Relaxed structures: R-3m KPrO2(10-14) on P21/c SrNb2O6(010)

3 cells of KPrO2(10-14) on 1 of SrNb2O6(010), with [20-2-1] along [100]; the film is strained by +2.6% and +0.5% in the plane and −0.9% along its normal. The learned potential PET-MAD placed the film on the substrate, for up to three pairs of terminations. DFT then relaxed up to 6 Å on each side of the interface, with the rest of the substrate held and the rest of the film rigid, and the same atoms of each slab alone.

The interface (21 K, 28 Nb, 126 O, 21 Pr and 14 Sr atoms), relaxed in r2SCAN+rVV10:
210
Lattice="7.6884 0 0 0.068 11.0025 0 0 0 50.4" pbc="T T F"
O 0.099 0.201 6.966
O 3.734 0.201 6.97
O 5.832 9.204 7.312
O 0.255 3.302 7.413
O 3.609 3.3 7.4
O 1.987 9.255 7.854
Nb 4.014 9.541 7.963
Nb 7.737 9.536 7.968
Nb 0.029 1.71 8.183
Nb 3.827 1.713 8.18
Sr 5.801 6.055 8.19
O 5.772 1.583 8.292
Sr 1.95 4.874 8.431
O 1.931 1.407 8.773
O 4.091 7.686 8.76
O 7.527 7.682 8.756
O 4.181 10.475 9.49
O 7.539 10.477 9.488
O 4.127 5.146 9.649
O 7.457 5.14 9.657
O 1.95 6.826 10.147
O 4.099 2.285 10.179
O 7.466 2.269 10.187
Nb 3.752 7.103 10.681
Nb 7.729 7.112 10.701
Sr 2.001 10.733 10.745
O 1.949 3.935 10.769
O 5.804 7.087 10.866
Sr 5.778 0.515 11.069
Nb 0.078 3.896 11.075
Nb 4.008 3.913 11.102
O 5.802 4.04 11.694
O 0.438 8.676 11.666
O 3.497 8.668 11.683
O 0.259 5.815 12.115
O 3.66 5.803 12.115
O 0.265 0.287 12.483
O 3.586 0.286 12.477
O 0.396 3.179 12.95
O 3.467 3.17 12.921
O 5.842 9.581 12.909
O 5.764 1.617 13.52
Sr 5.804 5.926 13.507
Nb 4.077 9.429 13.512
Nb 0.148 9.415 13.551
Nb 3.679 1.573 13.898
Nb 7.609 1.587 13.858
Sr 1.952 5.076 13.903
O 1.992 9.386 13.89
O 1.915 1.422 14.5
O 4.289 7.832 14.489
O 7.36 7.824 14.46
O 4.171 10.717 14.932
O 7.491 10.716 14.927
O 4.137 5.216 15.27
O 7.457 5.214 15.276
O 4.255 2.331 15.714
O 7.326 2.322 15.743
O 1.949 6.923 15.702
O 1.958 3.885 16.313
Nb 3.713 7.074 16.305
Nb 7.643 7.088 16.345
Sr 1.986 10.578 16.3
Sr 5.77 0.425 16.696
Nb 0.114 3.914 16.651
Nb 4.043 3.928 16.691
O 5.798 7.118 16.683
O 5.808 4.079 17.293
O 0.43 8.68 17.253
O 3.501 8.671 17.282
O 0.299 5.788 17.72
O 3.62 5.787 17.725
O 0.265 0.287 18.069
O 3.586 0.286 18.064
O 0.396 3.179 18.536
O 3.467 3.17 18.507
O 5.842 9.581 18.496
O 5.764 1.617 19.106
Sr 5.804 5.926 19.093
Nb 0.148 9.415 19.138
Nb 4.077 9.429 19.098
Nb 7.609 1.587 19.444
Nb 3.679 1.573 19.484
Sr 1.952 5.076 19.489
O 1.992 9.386 19.476
O 7.36 7.824 20.046
O 1.915 1.422 20.087
O 4.289 7.832 20.075
O 4.171 10.717 20.518
O 7.491 10.716 20.513
O 4.107 5.194 20.873
O 7.475 5.189 20.9
O 4.238 2.322 21.311
O 7.347 2.32 21.345
O 1.937 6.897 21.265
Nb 3.702 7.078 21.843
Nb 7.642 7.085 21.906
Sr 1.982 10.676 21.949
O 1.951 3.866 22.049
Sr 5.786 0.458 22.346
Nb 0.042 3.887 22.318
Nb 3.971 3.889 22.303
O 5.791 7.094 22.254
O 3.477 8.713 22.748
O 5.796 4.086 22.842
O 0.422 8.704 22.761
O 0.297 5.822 23.334
O 3.604 5.822 23.311
O 0.282 0.408 23.707
O 3.615 0.421 23.676
O 5.833 9.586 24.014
O 3.601 3.291 24.211
O 0.283 3.317 24.267
Sr 5.745 5.923 24.524
Nb 4.012 9.342 24.61
Nb 0.073 9.289 24.679
O 5.798 1.809 24.92
Sr 2.002 5.023 24.872
O 1.969 9.259 24.996
Nb 0.042 1.559 25.217
Nb 3.845 1.575 25.207
O 7.295 7.712 25.504
O 4.348 7.776 25.469
O 1.951 1.702 25.686
O 4.151 10.675 25.978
O 7.443 10.666 25.977
O 4.364 5.347 27.13
O 4.218 1.936 27.175
O 7.446 1.918 27.222
K 2.027 7.553 27.33
K 1.99 10.695 27.511
Pr 5.852 3.666 27.625
Pr 5.821 7.339 27.62
K 2.024 3.417 27.749
Pr 5.801 10.796 27.714
O 7.546 5.341 27.799
O 4.398 9.028 28.114
O 7.411 9.049 28.081
O 6.032 3.542 29.939
O 6.028 0.045 30.114
O 6.078 7.138 30.11
Pr 7.715 5.441 30.183
K 3.814 5.483 30.19
K 3.786 1.695 30.257
Pr 7.631 9.048 30.306
Pr 7.653 1.735 30.352
K 3.796 9.027 30.437
O 1.598 3.52 30.454
O 1.586 7.236 30.476
O 1.582 10.95 30.473
O 0.139 1.75 32.705
O 0.161 5.418 32.705
O 0.184 9.085 32.705
Pr 1.765 3.561 32.881
K 5.613 3.557 32.883
Pr 1.788 7.228 32.881
K 5.636 7.224 32.883
Pr 1.811 10.896 32.881
K 5.658 10.892 32.883
O 3.376 1.703 33.055
O 3.399 5.371 33.055
O 3.422 9.038 33.055
O 1.968 3.584 35.294
O 1.991 7.251 35.294
O 2.013 10.919 35.294
Pr 3.572 1.727 35.47
K 7.42 1.723 35.472
Pr 3.595 5.394 35.47
K 7.442 5.391 35.472
Pr 3.617 9.062 35.47
K 7.465 9.058 35.472
O 5.206 3.537 35.644
O 5.228 7.204 35.644
O 5.251 10.872 35.644
O 3.775 1.75 37.883
O 3.797 5.418 37.883
O 3.82 9.085 37.883
K 1.561 3.557 38.061
Pr 5.401 3.561 38.059
K 1.583 7.224 38.061
Pr 5.424 7.228 38.059
K 1.606 10.892 38.061
Pr 5.447 10.896 38.059
O 7.012 1.703 38.233
O 7.035 5.371 38.233
O 7.058 9.038 38.233
O 5.64 3.556 40.496
O 5.663 7.223 40.496
O 5.686 10.891 40.496
K 3.421 1.716 40.654
Pr 7.225 1.717 40.71
K 3.444 5.384 40.654
Pr 7.248 5.384 40.71
K 3.466 9.052 40.654
Pr 7.27 9.052 40.71
O 1.195 3.541 40.894
O 1.218 7.208 40.894
O 1.24 10.876 40.894
O 7.499 1.721 43.062
O 7.522 5.389 43.062
O 7.544 9.056 43.062
Pr 1.5 3.541 43.234
Pr 1.523 7.209 43.234
Pr 1.546 10.876 43.234
O 2.965 1.709 43.294
O 2.988 5.377 43.294
O 3.01 9.044 43.294
K 5.229 3.551 43.384
K 5.252 7.219 43.384
K 5.275 10.886 43.384

The strained slab of R-3m KPrO2(10-14) alone (21 K, 42 O and 21 Pr atoms), relaxed in r2SCAN+rVV10:
84
Lattice="7.6884 0 0 0.068 11.0025 0 0 0 30.24" pbc="T T F"
K 2.025 3.564 7.246
K 2.05 7.231 7.247
K 2.075 10.898 7.248
O 4.277 1.742 7.352
O 4.3 5.41 7.352
O 4.323 9.077 7.352
Pr 5.775 3.568 7.459
Pr 5.798 7.235 7.459
Pr 5.821 10.903 7.459
O 7.434 1.726 7.553
O 7.456 5.393 7.553
O 7.479 9.06 7.552
O 6.049 3.568 9.748
O 6.072 7.236 9.748
O 6.095 10.903 9.748
Pr 7.697 1.727 9.911
Pr 7.718 5.395 9.911
Pr 7.743 9.062 9.91
K 3.796 1.724 9.97
K 3.817 5.391 9.969
K 3.844 9.059 9.971
O 1.595 3.554 10.107
O 1.618 7.221 10.107
O 1.641 10.889 10.107
O 0.175 1.74 12.36
O 0.198 5.408 12.36
O 0.22 9.075 12.36
K 5.649 3.547 12.538
Pr 1.802 3.551 12.536
Pr 1.824 7.219 12.536
K 5.672 7.215 12.538
Pr 1.847 10.886 12.536
K 5.695 10.882 12.538
O 3.413 1.694 12.71
O 3.435 5.361 12.71
O 3.458 9.028 12.71
O 2.004 3.574 14.949
O 2.027 7.242 14.949
O 2.05 10.909 14.949
Pr 3.608 1.717 15.125
K 7.456 1.713 15.127
Pr 3.631 5.385 15.125
K 7.479 5.381 15.127
K 7.502 9.048 15.127
Pr 3.654 9.052 15.125
O 5.242 3.527 15.3
O 5.265 7.195 15.3
O 5.287 10.862 15.3
O 3.811 1.74 17.538
O 3.834 5.408 17.538
O 3.856 9.075 17.538
K 1.597 3.547 17.716
Pr 5.438 3.551 17.714
K 1.62 7.215 17.716
Pr 5.46 7.219 17.714
K 1.643 10.882 17.716
Pr 5.483 10.886 17.714
O 7.049 1.694 17.889
O 7.071 5.361 17.889
O 7.094 9.028 17.889
O 5.677 3.546 20.151
O 5.699 7.214 20.151
O 5.722 10.881 20.151
K 3.457 1.707 20.31
K 3.48 5.374 20.31
K 3.503 9.042 20.31
Pr 7.261 1.707 20.366
Pr 7.284 5.374 20.366
Pr 7.307 9.042 20.366
O 1.231 3.531 20.549
O 1.254 7.199 20.549
O 1.277 10.866 20.549
O 7.535 1.712 22.717
O 7.558 5.379 22.717
O 7.581 9.047 22.717
O 3.001 1.699 22.95
Pr 1.537 3.531 22.889
O 3.024 5.367 22.95
Pr 1.56 7.199 22.889
O 3.047 9.034 22.95
Pr 1.582 10.866 22.889
K 5.266 3.542 23.039
K 5.288 7.209 23.039
K 5.311 10.877 23.039
